Relaxed structures from a DFT study of an O vacancy holding one H in amorphous In-Zn oxide (In:Zn = 1:3)

They can include metastable forms and reference structures, such as a clean host or a free molecule. Learned potentials proposed many of the starting structures, and made any amorphous part.

A periodic cell (HIn18O80Zn54, charge +1), relaxed in HSE06:
153
Lattice="12.4215 0 0 0 12.4215 0 0 0 12.4215" pbc="T T T"
In 9.219 0.961 0.04
Zn 7.371 4.18 0.174
O 5.934 5.475 0.169
O 3.237 7.101 0.19
O 10.484 6.565 0.322
Zn 1.302 6.813 0.281
O 6.021 0.363 0.477
O 1.677 4.681 0.54
Zn 0.79 2.5 0.584
Zn 10.543 4.548 0.603
In 3.88 4.961 0.58
O 0.937 10.295 0.624
O 4.956 9.372 0.684
O 9.949 11.464 0.746
O 12.33 0.615 0.792
In 4.296 1.552 1.012
H 5.596 9.819 1.267
In 1.783 12.13 1.407
O 2.298 1.782 1.598
O 8.797 4.278 1.635
O 4.864 3.415 1.652
O 11.749 3.384 1.653
O 7.893 7.251 1.676
Zn 11.141 7.475 1.875
In 3.892 8.084 1.94
O 3.872 11.936 1.851
O 8.668 1.126 2.029
Zn 6.3 6.153 2.034
O 0.569 6.854 2.02
Zn 7.121 12.319 2.037
In 7.564 9.306 2.117
Zn 11.566 1.36 2.397
Zn 0.699 9.479 2.389
In 0.672 4.832 2.485
O 4.416 6.203 2.523
O 11.252 9.25 2.64
Zn 10.145 10.873 2.585
Zn 8.844 5.849 2.833
Zn 8.472 2.843 2.923
O 2.4 8.713 3.145
O 1.274 11.277 3.316
Zn 2.188 2.283 3.523
Zn 5.052 3.052 3.471
O 2.397 4.263 3.493
O 10.373 6.666 3.531
O 6.029 8.629 3.541
O 10.84 12.367 3.618
O 8.796 9.863 3.689
Zn 4.45 12.3 3.658
O 6.429 12.053 3.822
O 0.381 1.751 3.935
O 7.168 5.756 3.874
O 6.879 2.521 4.011
O 3.881 1.621 4.171
Zn 3.83 5.518 4.218
Zn 2.631 10.333 4.267
Zn 9.38 0.673 4.503
O 12.348 4.647 4.5
In 10.175 8.579 4.548
O 9.606 2.675 4.645
Zn 0.211 12.32 4.561
Zn 1.669 7.767 4.74
Zn 6.137 10.289 4.659
Zn 11.57 2.912 4.856
Zn 6.799 4.237 4.978
O 4.281 10.914 5.043
O 4.847 4.182 5.12
Zn 11.436 6.195 5.14
In 7.053 7.513 5.067
O 12.224 8.047 5.16
Zn 6.635 0.985 5.255
Zn 1.686 4.497 5.367
O 2.603 6.328 5.626
O 9.011 7.168 5.877
Zn 4.001 2.582 5.958
O 2.097 9.351 5.96
O 8.363 0.347 6.085
O 7.14 9.497 6.16
O 10.396 9.835 6.207
O 2.205 3.009 6.349
O 0.342 11.786 6.396
In 0.04 9.698 6.47
O 5.64 6.882 6.56
Zn 3.589 10.377 6.747
O 5.413 1.479 6.775
O 11.249 2.459 6.795
In 9.194 2.824 6.782
O 7.377 3.853 6.769
In 8.76 10.818 6.917
Zn 3.701 7.384 6.993
O 11.724 5.904 7.056
Zn 11.587 0.613 7.362
Zn 6.447 5.422 7.571
Zn 1.095 5.997 7.771
In 9.626 6.473 7.757
O 4.527 9.056 7.85
Zn 11.634 4.062 7.897
In 6.501 8.47 7.987
Zn 1.71 2.539 8.112
Zn 4.391 0.602 8.307
In 6.559 2.453 8.263
O 9.768 4.418 8.303
O 3.22 11.511 8.307
O 10.238 11.862 8.259
Zn 1.292 11.704 8.448
O 7.616 6.758 8.515
O 2.438 7.076 8.506
O 0.375 9.785 8.514
O 0.567 1.073 8.653
O 8.568 2.111 8.696
O 0.911 4.286 8.746
O 7.873 9.978 8.75
O 3.411 2.14 9.002
O 5.909 4.277 9.129
O 6.065 0.723 9.404
O 10.412 7.466 9.357
Zn 9.312 0.516 9.548
Zn 1.049 8.285 9.496
Zn 3.967 10.051 9.463
Zn 11.299 10.67 9.46
Zn 6.893 11.378 9.817
Zn 9.165 8.812 9.881
Zn 4.277 3.628 9.983
O 5.458 7.427 10.14
In 9.402 3.576 10.261
Zn 6.704 5.906 10.286
Zn 12.3 1.151 10.536
In 3.439 7.072 10.462
O 2.61 9.085 10.453
O 0.247 11.626 10.58
O 5.404 10.499 10.674
Zn 2.882 1.388 10.763
O 10.416 1.634 10.831
In 1.056 4.519 10.832
O 3.236 5.008 10.794
O 0.706 6.774 10.828
Zn 11.11 6.504 10.857
O 10.46 9.881 10.954
O 8.28 12.077 11.001
O 1.239 2.433 11.129
O 11.214 4.478 11.099
O 8.337 5.29 11.129
Zn 6.343 1.44 11.255
Zn 1.783 10.598 11.301
Zn 6.059 8.788 11.403
O 4.54 2.319 11.484
O 7.977 8.631 11.488
O 7.934 2.556 11.652
O 2.937 12.143 11.75
Zn 8.844 10.379 11.988
Zn 8.602 6.933 12.3
Zn 11.668 11.113 12.305
Zn 4.668 11.368 12.344

A periodic cell (HIn18O80Zn54, charge +1), relaxed in r2SCAN:
153
Lattice="12.4215 0 0 0 12.4215 0 0 0 12.4215" pbc="T T T"
In 9.213 0.986 0.061
Zn 7.322 4.161 0.147
O 5.907 5.475 0.118
Zn 4.758 11.177 0.127
O 3.216 7.122 0.153
O 10.439 6.57 0.309
Zn 1.281 6.887 0.265
O 6.047 0.312 0.531
O 1.647 4.702 0.534
Zn 0.849 2.527 0.571
Zn 10.519 4.545 0.582
In 3.847 4.978 0.583
O 0.89 10.243 0.629
O 12.357 0.626 0.749
O 9.96 11.488 0.702
O 5.298 9.273 0.764
In 4.321 1.504 0.996
In 1.78 12.099 1.413
O 2.328 1.761 1.596
O 4.873 3.41 1.616
O 11.751 3.391 1.619
O 8.776 4.288 1.609
O 7.8 7.284 1.631
Zn 11.052 7.525 1.84
In 3.949 8.17 1.859
In 7.21 9.343 1.863
O 3.869 11.844 1.911
Zn 6.259 6.124 1.992
O 0.505 6.941 1.99
O 8.66 1.112 2.077
Zn 7.138 12.29 2.092
Zn 11.616 1.449 2.353
Zn 0.623 9.42 2.402
In 0.653 4.887 2.46
O 4.389 6.241 2.5
Zn 10.177 10.997 2.532
O 11.109 9.289 2.678
Zn 8.8 5.878 2.787
Zn 8.465 2.869 2.916
O 2.409 8.717 3.098
O 1.211 11.227 3.305
Zn 5.059 3.081 3.44
O 10.904 0.059 3.549
Zn 2.226 2.321 3.502
O 2.396 4.301 3.464
O 10.311 6.725 3.505
O 6.052 8.676 3.594
Zn 4.469 12.317 3.675
O 7.131 5.725 3.83
O 0.433 1.799 3.923
O 6.451 11.966 3.893
O 6.868 2.492 3.994
H 8.089 10.567 4.02
O 9.041 10.468 4.146
O 3.905 1.641 4.159
Zn 3.83 5.542 4.201
Zn 2.605 10.324 4.244
Zn 9.391 0.686 4.442
O 12.332 4.672 4.465
Zn 0.228 12.367 4.54
O 9.607 2.711 4.605
In 10.153 8.616 4.595
Zn 1.684 7.736 4.661
Zn 11.563 2.92 4.82
Zn 5.933 10.236 4.801
Zn 6.811 4.215 4.967
O 4.848 4.196 5.101
Zn 11.419 6.222 5.091
In 7.011 7.467 5.062
O 12.241 8.069 5.066
O 4.18 10.991 5.104
Zn 6.649 0.977 5.264
Zn 1.67 4.487 5.347
O 2.575 6.319 5.62
O 8.98 7.162 5.824
Zn 4.015 2.592 5.956
O 2.134 9.277 5.956
O 8.419 0.44 6.093
O 7.138 9.499 6.151
O 2.218 3.018 6.345
O 0.317 11.762 6.343
O 10.404 9.628 6.421
In 0.079 9.672 6.471
O 5.59 6.889 6.56
O 5.406 1.463 6.763
O 11.266 2.45 6.756
In 9.183 2.755 6.758
O 7.362 3.829 6.761
Zn 3.483 10.418 6.804
In 8.794 10.83 6.884
O 11.714 5.927 7.005
Zn 3.651 7.46 6.961
Zn 11.619 0.607 7.33
Zn 6.406 5.404 7.537
Zn 1.104 6.003 7.691
In 9.63 6.482 7.727
O 4.513 9.104 7.847
Zn 11.633 4.062 7.851
In 6.483 8.461 8.008
Zn 1.709 2.539 8.107
O 10.252 11.87 8.243
Zn 4.388 0.589 8.294
In 6.553 2.439 8.277
O 9.774 4.411 8.269
O 3.183 11.527 8.371
O 7.615 6.723 8.469
O 2.421 7.083 8.482
O 0.402 9.785 8.526
Zn 1.273 11.708 8.631
O 0.547 1.092 8.658
O 8.572 2.098 8.718
O 0.906 4.3 8.704
O 7.884 9.975 8.745
O 3.399 2.115 9.008
O 5.889 4.277 9.12
O 6.064 0.679 9.386
O 10.408 7.473 9.353
Zn 11.295 10.654 9.422
Zn 1.029 8.267 9.5
Zn 3.984 10.073 9.501
Zn 9.316 0.492 9.554
Zn 6.884 11.337 9.813
Zn 9.169 8.83 9.857
Zn 4.276 3.592 10.001
O 5.48 7.416 10.064
In 9.405 3.569 10.235
Zn 6.706 5.88 10.243
In 3.449 7.058 10.422
O 2.612 9.071 10.445
Zn 12.306 1.168 10.564
O 0.302 11.622 10.558
O 5.407 10.485 10.718
Zn 2.914 1.307 10.767
O 10.423 1.627 10.833
In 1.047 4.526 10.802
O 3.231 4.989 10.784
Zn 11.086 6.505 10.847
O 0.682 6.783 10.822
O 10.477 9.901 10.943
O 8.256 12.087 11.006
O 1.287 2.426 11.114
O 11.213 4.484 11.093
O 8.326 5.28 11.114
Zn 6.366 1.341 11.255
Zn 1.823 10.561 11.343
Zn 6.02 8.728 11.405
O 4.577 2.254 11.459
O 7.977 8.656 11.479
O 7.913 2.541 11.66
O 2.992 12.088 11.822
Zn 8.85 10.385 11.971
Zn 8.558 6.931 12.27
Zn 11.68 11.123 12.267

A periodic cell (HIn18O80Zn54, charge +1), relaxed in HSE06:
153
Lattice="12.4215 0 0 0 12.4215 0 0 0 12.4215" pbc="T T T"
In 9.203 0.978 0.056
Zn 7.342 4.174 0.149
O 5.913 5.474 0.13
O 3.204 7.106 0.138
Zn 4.769 11.185 0.144
O 10.442 6.568 0.312
Zn 1.282 6.828 0.254
O 6.022 0.349 0.524
O 1.663 4.682 0.53
Zn 0.821 2.503 0.586
Zn 10.531 4.545 0.595
In 3.861 4.973 0.571
O 0.921 10.269 0.61
O 9.98 11.501 0.708
O 12.356 0.613 0.774
O 5.238 9.27 0.772
In 4.301 1.517 0.993
In 1.794 12.111 1.404
O 2.317 1.761 1.603
O 4.845 3.409 1.621
O 11.752 3.387 1.64
O 8.774 4.308 1.614
O 7.807 7.322 1.652
In 3.906 8.158 1.835
Zn 11.106 7.479 1.852
In 7.19 9.368 1.907
O 3.866 11.877 1.916
Zn 6.263 6.166 1.999
O 0.535 6.873 1.99
Zn 7.158 12.246 2.047
O 8.673 1.126 2.066
Zn 11.589 1.37 2.375
Zn 0.68 9.45 2.372
In 0.67 4.848 2.469
O 4.387 6.251 2.471
Zn 10.214 10.913 2.51
O 11.209 9.248 2.658
Zn 8.801 5.902 2.787
Zn 8.447 2.878 2.9
O 2.409 8.719 3.102
O 1.223 11.259 3.295
Zn 5.049 3.072 3.442
Zn 2.197 2.293 3.515
O 2.399 4.275 3.469
O 10.346 6.676 3.519
O 6.037 8.669 3.609
O 8.799 9.871 3.611
O 10.836 12.38 3.599
Zn 4.489 12.331 3.675
O 0.385 1.763 3.925
O 7.152 5.762 3.852
O 6.469 11.997 3.877
O 6.87 2.519 4.002
O 3.892 1.643 4.168
Zn 3.837 5.551 4.166
Zn 2.62 10.347 4.221
H 8.297 10.397 4.242
Zn 9.37 0.754 4.43
O 12.363 4.661 4.486
O 9.602 2.733 4.619
In 10.207 8.561 4.556
Zn 0.203 12.331 4.551
Zn 1.678 7.783 4.708
Zn 11.571 2.929 4.838
Zn 5.963 10.263 4.762
Zn 6.796 4.24 4.966
O 4.843 4.21 5.086
Zn 11.435 6.185 5.129
In 7.061 7.511 5.053
O 4.199 10.988 5.09
O 12.225 8.042 5.164
Zn 6.644 0.99 5.261
Zn 1.713 4.52 5.351
O 2.625 6.352 5.586
Zn 4.016 2.609 5.948
O 9.019 7.209 5.872
O 2.07 9.365 5.923
O 8.408 0.391 6.064
O 7.184 9.553 6.136
O 10.383 9.922 6.119
O 2.224 3.044 6.357
In 0.032 9.732 6.449
O 0.34 11.808 6.383
O 5.653 6.903 6.552
O 5.413 1.487 6.772
O 11.237 2.461 6.77
In 9.18 2.805 6.767
O 7.369 3.85 6.759
Zn 3.491 10.396 6.779
O 11.705 5.899 7.047
Zn 3.705 7.392 6.972
In 8.779 10.871 6.978
Zn 11.593 0.622 7.349
Zn 6.442 5.423 7.562
Zn 1.068 5.997 7.781
In 9.622 6.468 7.758
O 4.528 9.082 7.818
Zn 11.621 4.048 7.885
In 6.503 8.481 7.979
Zn 1.717 2.542 8.11
Zn 4.391 0.594 8.3
In 6.555 2.45 8.272
O 9.758 4.413 8.298
O 3.192 11.517 8.347
O 10.244 11.873 8.279
O 7.619 6.76 8.491
O 2.43 7.075 8.475
O 0.347 9.773 8.494
Zn 1.273 11.72 8.549
O 0.54 1.102 8.655
O 8.566 2.108 8.696
O 0.891 4.282 8.741
O 7.873 9.984 8.754
O 3.397 2.111 9.014
O 5.892 4.274 9.115
O 6.069 0.703 9.388
O 10.405 7.479 9.352
Zn 1.037 8.287 9.483
Zn 3.99 10.052 9.473
Zn 11.301 10.659 9.462
Zn 9.3 0.519 9.571
Zn 9.157 8.815 9.899
Zn 6.865 11.349 9.853
Zn 4.27 3.602 9.99
O 5.451 7.416 10.084
In 9.393 3.574 10.255
Zn 6.687 5.896 10.272
In 3.434 7.058 10.425
O 2.603 9.075 10.423
Zn 12.299 1.165 10.546
O 0.308 11.623 10.544
O 5.39 10.478 10.711
Zn 2.906 1.33 10.781
O 10.414 1.634 10.843
In 1.05 4.507 10.824
O 3.223 4.995 10.777
Zn 11.09 6.496 10.848
O 0.682 6.767 10.803
O 10.449 9.909 10.961
O 8.254 12.093 11.014
O 1.265 2.419 11.131
O 11.205 4.475 11.097
O 8.324 5.289 11.114
Zn 6.343 1.377 11.262
Zn 1.844 10.589 11.325
Zn 6.006 8.732 11.429
O 4.557 2.288 11.469
O 7.961 8.641 11.478
O 7.922 2.547 11.654
O 2.999 12.108 11.829
Zn 8.82 10.393 12.013
Zn 8.562 6.944 12.296
Zn 11.69 11.12 12.263

A periodic cell (HIn18O80Zn54, charge +1), relaxed in r2SCAN:
153
Lattice="12.4215 0 0 0 12.4215 0 0 0 12.4215" pbc="T T T"
In 9.692 0.913 0.089
O 5.89 5.29 0.138
H 11.59 8.652 0.114
Zn 7.411 4.055 0.19
O 3.288 7.207 0.218
Zn 4.765 11.217 0.19
O 10.394 6.498 0.321
Zn 1.324 6.995 0.287
O 6.047 0.36 0.626
Zn 0.652 2.571 0.617
Zn 10.505 4.557 0.63
O 1.592 4.787 0.575
In 3.776 4.988 0.636
O 9.933 11.275 0.635
O 1.015 10.306 0.689
O 11.953 0.861 0.802
In 4.179 1.475 0.913
O 5.491 9.339 0.899
In 1.617 12.155 1.412
O 2.16 1.75 1.589
O 4.683 3.349 1.642
O 7.749 7.1 1.569
Zn 11.149 7.737 1.627
O 8.755 4.285 1.674
O 11.697 3.513 1.753
O 3.784 11.881 1.865
O 8.903 1.206 2.036
Zn 6.278 5.892 2.041
O 0.57 7.06 2.022
In 4.088 8.169 1.986
In 7.25 9.037 2.037
Zn 7.16 0.422 2.187
Zn 0.773 9.392 2.412
Zn 11.426 1.519 2.531
In 0.579 5.023 2.516
O 4.417 6.17 2.492
Zn 10.16 10.978 2.505
O 11.3 9.406 2.729
Zn 8.877 5.892 2.783
Zn 8.571 2.897 2.999
O 2.521 8.739 3.17
O 10.391 6.806 3.334
O 8.636 9.864 3.261
O 1.24 11.31 3.345
Zn 5.01 2.995 3.433
Zn 2.134 2.343 3.493
O 2.298 4.319 3.499
O 5.939 8.542 3.643
Zn 4.432 12.305 3.627
O 10.806 12.376 3.684
O 6.426 12.054 3.777
O 6.868 2.457 3.93
O 7.202 5.688 3.871
O 0.337 1.807 3.991
O 3.8 1.604 4.17
Zn 3.785 5.508 4.182
Zn 2.656 10.407 4.236
In 10.128 8.681 4.372
O 12.265 4.757 4.535
Zn 6.16 10.283 4.647
Zn 0.197 12.357 4.572
Zn 9.415 0.662 4.657
O 9.607 2.693 4.718
Zn 1.687 7.817 4.755
Zn 11.584 2.997 4.941
O 4.813 4.147 5.048
Zn 6.753 4.183 4.993
Zn 11.286 6.296 5.116
In 7.09 7.419 5.112
O 12.211 8.058 5.133
O 4.329 10.927 5.051
Zn 6.574 0.967 5.263
Zn 1.614 4.574 5.392
O 2.64 6.362 5.613
O 9.156 7.112 5.773
Zn 3.927 2.596 5.947
O 2.057 9.44 5.917
O 10.32 9.962 6.004
O 8.269 0.355 6.117
O 7.196 9.448 6.095
O 2.147 3.071 6.363
In 12.397 9.733 6.385
O 0.314 11.836 6.412
O 5.698 6.833 6.643
O 5.369 1.519 6.746
Zn 3.61 10.322 6.724
In 9.185 2.9 6.843
O 7.338 3.903 6.795
O 11.263 2.508 6.858
Zn 3.748 7.304 7.017
In 8.726 10.846 6.958
O 11.749 5.914 7.051
Zn 11.586 0.678 7.414
In 9.733 6.523 7.748
Zn 6.615 5.488 7.774
Zn 1.085 6.023 7.792
O 4.494 9.032 7.883
Zn 11.64 4.097 7.976
In 6.477 8.499 7.979
Zn 1.687 2.544 8.13
Zn 1.343 11.682 8.238
O 10.199 11.926 8.202
Zn 4.385 0.607 8.286
In 6.509 2.465 8.286
O 9.764 4.459 8.323
O 3.257 11.497 8.27
O 0.366 9.82 8.442
O 7.777 6.948 8.515
O 2.443 7.088 8.494
O 0.629 1.004 8.704
O 8.529 2.138 8.717
O 0.929 4.295 8.778
O 7.784 10.02 8.752
O 3.41 2.16 8.985
O 5.909 4.298 9.203
O 6.041 0.702 9.382
O 10.514 7.472 9.393
Zn 11.326 10.763 9.363
Zn 0.997 8.328 9.473
Zn 3.953 10.091 9.504
Zn 9.254 0.514 9.551
Zn 9.039 8.648 9.83
Zn 6.803 11.374 9.819
Zn 4.281 3.593 10.061
O 5.441 7.368 10.176
In 9.411 3.56 10.283
O 2.561 9.123 10.437
In 3.374 7.09 10.472
Zn 12.379 1.035 10.613
Zn 6.44 5.739 10.607
O 10.206 9.973 10.626
Zn 2.915 1.345 10.715
O 10.5 1.607 10.68
O 0.767 6.801 10.821
O 5.353 10.487 10.784
O 0.121 11.505 10.754
In 1.052 4.512 10.874
O 3.243 4.997 10.85
Zn 11.156 6.519 10.917
O 8.161 12.209 11.022
O 11.225 4.473 11.121
O 8.263 5.261 11.116
O 1.272 2.406 11.19
Zn 6.534 1.306 11.338
Zn 1.796 10.658 11.325
O 4.662 2.216 11.428
Zn 5.986 8.734 11.444
O 7.934 8.685 11.6
O 8.102 2.491 11.734
Zn 8.734 10.479 11.777
O 2.976 12.175 11.797
Zn 8.565 6.889 12.215
Zn 11.546 10.307 12.187

A periodic cell (HIn18O80Zn54, charge +1), relaxed in HSE06:
153
Lattice="12.4215 0 0 0 12.4215 0 0 0 12.4215" pbc="T T T"
In 9.684 0.924 0.071
H 11.727 8.639 0.085
Zn 7.449 4.056 0.191
O 5.881 5.238 0.162
O 3.267 7.203 0.215
Zn 4.803 11.224 0.178
O 10.39 6.521 0.316
Zn 1.3 6.991 0.282
O 6.05 0.374 0.617
Zn 0.606 2.542 0.619
Zn 10.519 4.576 0.633
O 1.598 4.799 0.573
In 3.765 4.985 0.633
O 9.923 11.278 0.617
O 11.795 0.954 0.746
O 1.039 10.341 0.711
In 4.184 1.48 0.91
O 5.484 9.324 0.919
In 1.749 12.102 1.456
O 2.13 1.703 1.568
O 7.729 7.087 1.556
Zn 11.157 7.728 1.638
O 4.602 3.341 1.664
O 8.767 4.289 1.681
O 11.714 3.557 1.769
O 3.849 11.904 1.888
O 8.881 1.203 2.027
Zn 6.268 5.881 2.049
O 0.572 7.046 2.032
In 4.058 8.157 1.956
In 7.231 9 2.054
Zn 7.148 0.413 2.189
Zn 0.769 9.399 2.413
Zn 11.407 1.495 2.526
In 0.591 5.026 2.521
O 4.408 6.181 2.478
Zn 10.143 10.974 2.484
O 11.297 9.409 2.72
Zn 8.87 5.904 2.777
Zn 8.566 2.888 2.993
O 2.523 8.732 3.163
O 8.631 9.84 3.233
Zn 5.004 2.983 3.441
O 10.369 6.83 3.35
O 1.277 11.309 3.364
Zn 2.119 2.341 3.467
O 2.288 4.314 3.501
O 5.962 8.525 3.668
Zn 4.445 12.314 3.676
O 10.796 12.357 3.683
O 6.432 12.056 3.791
O 6.862 2.464 3.933
O 7.205 5.69 3.875
O 0.316 1.806 3.975
O 3.776 1.607 4.175
Zn 3.781 5.51 4.168
Zn 2.667 10.37 4.261
In 10.132 8.695 4.362
O 12.264 4.773 4.542
Zn 6.171 10.274 4.646
Zn 0.191 12.355 4.554
Zn 9.415 0.674 4.652
O 9.598 2.694 4.726
Zn 1.686 7.818 4.771
Zn 11.581 3.01 4.931
O 4.809 4.154 5.035
Zn 6.744 4.186 4.998
Zn 11.289 6.313 5.127
In 7.11 7.408 5.116
O 12.21 8.077 5.133
O 4.338 10.911 5.062
Zn 6.59 0.974 5.275
Zn 1.616 4.583 5.389
O 2.655 6.366 5.603
O 9.162 7.108 5.788
Zn 3.917 2.612 5.939
O 2.053 9.437 5.936
O 10.321 9.951 5.999
O 8.271 0.321 6.105
O 7.224 9.443 6.083
O 2.148 3.098 6.387
In 12.39 9.736 6.388
O 0.304 11.83 6.397
O 5.718 6.834 6.636
O 5.369 1.54 6.749
Zn 3.619 10.306 6.737
In 9.191 2.935 6.843
O 7.346 3.92 6.796
O 11.252 2.514 6.851
Zn 3.765 7.282 7.023
In 8.744 10.844 6.95
O 11.757 5.926 7.069
Zn 11.587 0.682 7.413
Zn 6.624 5.5 7.793
In 9.731 6.523 7.752
Zn 1.078 6.013 7.859
In 6.505 8.519 7.932
O 4.524 9.02 7.887
Zn 11.639 4.102 7.962
Zn 1.688 2.547 8.146
Zn 1.356 11.687 8.203
O 10.2 11.925 8.195
Zn 4.389 0.617 8.291
In 6.512 2.476 8.273
O 9.764 4.468 8.327
O 3.271 11.492 8.271
O 0.363 9.828 8.432
O 7.777 6.976 8.505
O 2.455 7.087 8.504
O 0.629 0.994 8.695
O 8.519 2.157 8.687
O 7.784 10.036 8.724
O 0.911 4.285 8.81
O 3.398 2.144 9.004
O 5.898 4.286 9.195
O 6.051 0.721 9.371
O 10.494 7.457 9.391
Zn 11.327 10.771 9.368
Zn 9.244 0.536 9.525
Zn 1.022 8.352 9.472
Zn 3.964 10.073 9.503
Zn 9.029 8.643 9.826
Zn 6.8 11.38 9.805
Zn 4.271 3.583 10.061
O 5.413 7.334 10.229
In 9.417 3.564 10.279
O 2.567 9.128 10.449
In 3.359 7.078 10.482
Zn 12.352 1.04 10.6
O 10.479 1.625 10.638
Zn 6.404 5.703 10.64
O 10.216 9.95 10.617
Zn 2.901 1.347 10.744
O 0.777 6.786 10.802
O 5.369 10.477 10.777
O 0.119 11.509 10.761
In 1.048 4.501 10.896
O 3.238 4.99 10.856
Zn 11.168 6.528 10.916
O 8.161 12.21 10.997
O 11.22 4.476 11.128
O 8.252 5.255 11.111
O 1.257 2.401 11.198
Zn 6.539 1.311 11.329
Zn 1.791 10.671 11.331
O 4.652 2.213 11.438
Zn 5.991 8.726 11.444
O 7.933 8.687 11.596
O 8.116 2.489 11.72
Zn 8.747 10.486 11.745
O 3.009 12.16 11.816
Zn 8.562 6.89 12.207
Zn 11.543 10.314 12.186
